Relaxed surfaces of YbAgGa2 (Pnma)

Miller indices refer to the conventional cell with roughly a = 7.0 Å, b = 4.4 Å, c = 10.4 Å. A slab's termination, or an adsorbate's site, needn't be the most stable one. Unless it was free, the lattice is the bulk crystal's, which may come from another functional.

A (210) slab (12 Ag, 24 Ga and 12 Yb atoms), relaxed in RPBE:
48
Lattice="10.5113 0 0 0 11.3501 0 0 0 23.0445" pbc="T T F"
Ga 3.733 1.788 7.713
Ga 1.522 7.463 7.713
Yb 1.891 4.36 7.991
Yb 3.365 10.035 7.991
Ag 1.14 1.192 8.398
Ga 4.893 4.038 8.353
Ag 4.115 6.867 8.398
Ga 0.362 9.713 8.353
Ga 5.595 0.45 9.086
Ga 10.172 6.125 9.086
Ag 9.546 3.415 9.208
Ag 6.221 9.09 9.208
Yb 8.7 0.197 9.496
Ga 6.868 2.726 9.513
Yb 7.067 5.872 9.496
Ga 8.899 8.401 9.513
Ga 3.642 5.142 10.502
Ga 1.613 10.817 10.502
Yb 3.373 2.097 10.869
Yb 1.882 7.772 10.869
Ga 0.386 1.751 11.248
Ag 1.045 4.607 11.162
Ga 4.87 7.426 11.248
Ag 4.211 10.282 11.162
Ga 5.641 3.924 11.797
Ga 10.126 9.599 11.797
Ag 6.301 1.068 11.883
Ag 9.466 6.743 11.883
Yb 8.629 3.578 12.175
Yb 7.138 9.253 12.175
Ga 8.898 0.533 12.543
Ga 6.869 6.208 12.543
Ga 1.612 2.949 13.531
Yb 3.444 5.478 13.549
Ga 3.643 8.624 13.531
Yb 1.812 11.153 13.549
Ag 4.29 2.26 13.836
Ag 0.966 7.935 13.836
Ga 0.34 5.225 13.959
Ga 4.916 10.9 13.959
Ag 6.396 4.484 14.646
Ag 9.371 10.159 14.646
Ga 10.149 1.637 14.691
Ga 5.618 7.313 14.691
Yb 7.146 1.315 15.053
Yb 8.621 6.99 15.053
Ga 8.989 3.887 15.332
Ga 6.778 9.562 15.332

A (210) slab with H added as an adsorbate (12 Ag, 24 Ga, 1 H and 12 Yb atoms), relaxed in RPBE with the first 28 atoms held:
49
Lattice="10.5113 0 0 0 11.3501 0 0 0 23.0445" pbc="T T F"
Ga 3.733 1.788 6.463
Ga 1.522 7.463 6.463
Yb 1.891 4.36 6.741
Yb 3.365 10.035 6.741
Ag 1.14 1.192 7.148
Ga 4.893 4.038 7.103
Ag 4.115 6.867 7.148
Ga 0.362 9.713 7.103
Ga 5.595 0.45 7.836
Ga 10.172 6.125 7.836
Ag 9.546 3.415 7.958
Ag 6.221 9.09 7.958
Yb 8.7 0.197 8.246
Yb 7.067 5.872 8.246
Ga 6.868 2.726 8.263
Ga 8.899 8.401 8.263
Ga 3.642 5.142 9.252
Ga 1.613 10.817 9.252
Yb 3.373 2.097 9.619
Yb 1.882 7.772 9.619
Ag 1.045 4.607 9.912
Ag 4.211 10.282 9.912
Ga 0.386 1.751 9.998
Ga 4.87 7.426 9.998
Ga 5.641 3.924 10.547
Ga 10.126 9.599 10.547
Ag 6.301 1.068 10.633
Ag 9.466 6.743 10.633
Yb 8.644 3.587 10.897
Yb 7.14 9.239 10.917
Ga 8.875 0.533 11.278
Ga 6.879 6.153 11.343
Ga 1.618 2.986 12.269
Yb 3.462 5.523 12.301
Ga 3.655 8.654 12.285
Yb 1.818 11.191 12.294
Ag 0.982 7.978 12.581
Ag 4.263 2.302 12.66
Ga 0.37 5.277 12.673
Ga 4.915 10.934 12.673
Ga 10.119 1.682 13.389
Ga 5.641 7.362 13.449
Ag 9.371 10.23 13.407
Ag 6.372 4.577 13.559
Yb 7.104 1.41 13.794
Yb 8.65 7.045 13.785
Ga 9.034 3.97 14.032
H 5.408 3.03 14.095
Ga 6.786 9.623 14.063

A (210) slab with H added as an adsorbate (12 Ag, 24 Ga, 1 H and 12 Yb atoms), relaxed in RPBE with the first 28 atoms held:
49
Lattice="10.5113 0 0 0 11.3501 0 0 0 23.0445" pbc="T T F"
Ga 3.733 1.788 6.463
Ga 1.522 7.463 6.463
Yb 1.891 4.36 6.741
Yb 3.365 10.035 6.741
Ag 1.14 1.192 7.148
Ga 4.893 4.038 7.103
Ag 4.115 6.867 7.148
Ga 0.362 9.713 7.103
Ga 5.595 0.45 7.836
Ga 10.172 6.125 7.836
Ag 9.546 3.415 7.958
Ag 6.221 9.09 7.958
Yb 8.7 0.197 8.246
Yb 7.067 5.872 8.246
Ga 6.868 2.726 8.263
Ga 8.899 8.401 8.263
Ga 3.642 5.142 9.252
Ga 1.613 10.817 9.252
Yb 3.373 2.097 9.619
Yb 1.882 7.772 9.619
Ag 1.045 4.607 9.912
Ag 4.211 10.282 9.912
Ga 0.386 1.751 9.998
Ga 4.87 7.426 9.998
Ga 5.641 3.924 10.547
Ga 10.126 9.599 10.547
Ag 6.301 1.068 10.633
Ag 9.466 6.743 10.633
Yb 8.623 3.578 10.921
Yb 7.133 9.255 11.005
Ga 8.891 0.552 11.293
Ga 6.859 6.212 11.317
Ga 1.62 2.927 12.294
Yb 3.432 5.476 12.307
Ga 3.653 8.606 12.299
Yb 1.823 11.139 12.29
Ag 4.31 2.256 12.608
Ag 0.981 7.893 12.589
Ga 4.92 10.917 12.58
Ga 0.329 5.186 12.704
Ag 9.389 10.076 13.307
Ga 10.143 1.592 13.439
Ag 6.376 4.428 13.405
Ga 5.583 7.246 13.555
Yb 8.627 6.936 13.798
Yb 7.137 1.196 13.907
Ga 6.801 9.523 14.044
Ga 8.961 3.827 14.073
H 6.625 10.599 15.31
